Relaxed surfaces of Zr2AlN (P63/mmc)

Miller indices refer to the conventional cell with roughly a = 3.3 Å, c = 14.4 Å. A slab's termination, or an adsorbate's site, needn't be the most stable one. Unless it was free, the lattice is the bulk crystal's, which may come from another functional.

A (10-10) slab with H added as an adsorbate (Al16HN16Zr32), relaxed in r2SCAN with the first 32 atoms held:
65
Lattice="6.4885 0 0 0 14.3984 0 0 0 27.175" pbc="T T F"
Al 1.622 3.6 6.74
Al 4.866 3.6 6.74
Zr 0 1.211 7.327
Zr 3.244 1.211 7.327
Zr 0 5.988 7.327
Zr 3.244 5.988 7.327
N 1.622 7.3 8.071
N 4.866 7.3 8.071
N 1.622 14.298 8.071
N 4.866 14.298 8.071
Al 0 3.6 9.135
Al 3.244 3.6 9.135
Zr 0 8.465 9.089
Zr 3.244 8.465 9.089
Zr 0 13.133 9.089
Zr 3.244 13.133 9.089
Zr 1.622 1.291 9.998
Zr 4.866 1.291 9.998
Zr 1.622 5.908 9.998
Zr 4.866 5.908 9.998
Al 1.622 10.799 10.117
Al 4.866 10.799 10.117
N 0 7.233 10.92
N 3.244 7.233 10.92
N 0 14.365 10.92
N 3.244 14.365 10.92
Al 1.622 3.6 11.854
Al 4.866 3.6 11.854
Zr 1.622 8.467 11.913
Zr 4.866 8.467 11.913
Zr 1.622 13.13 11.913
Zr 4.866 13.13 11.913
Zr 0 1.268 12.761
Zr 3.244 1.268 12.765
Zr 0 5.931 12.758
Zr 3.244 5.93 12.761
Al 0 10.797 12.821
Al 3.244 10.798 12.821
N 1.622 0.043 13.758
N 4.867 0.043 13.758
N 1.622 7.159 13.76
N 4.866 7.159 13.76
Al 0 3.6 14.54
Al 3.244 3.599 14.546
Zr 0 8.479 14.683
Zr 3.244 8.482 14.68
Zr 0 13.116 14.678
Zr 3.244 13.112 14.679
Al 1.616 10.792 15.494
Al 4.872 10.792 15.494
Zr 1.622 1.278 15.592
Zr 4.867 1.278 15.592
Zr 1.622 5.925 15.588
Zr 4.866 5.925 15.588
N 0 0.125 16.602
N 3.244 0.118 16.603
N 0 7.094 16.585
N 3.244 7.068 16.581
Zr 1.633 8.395 17.349
Zr 4.856 8.395 17.349
Zr 1.618 13.201 17.337
Zr 4.87 13.201 17.337
Al 3.244 10.881 17.764
Al 0 10.797 17.915
H 3.244 9.138 18.513
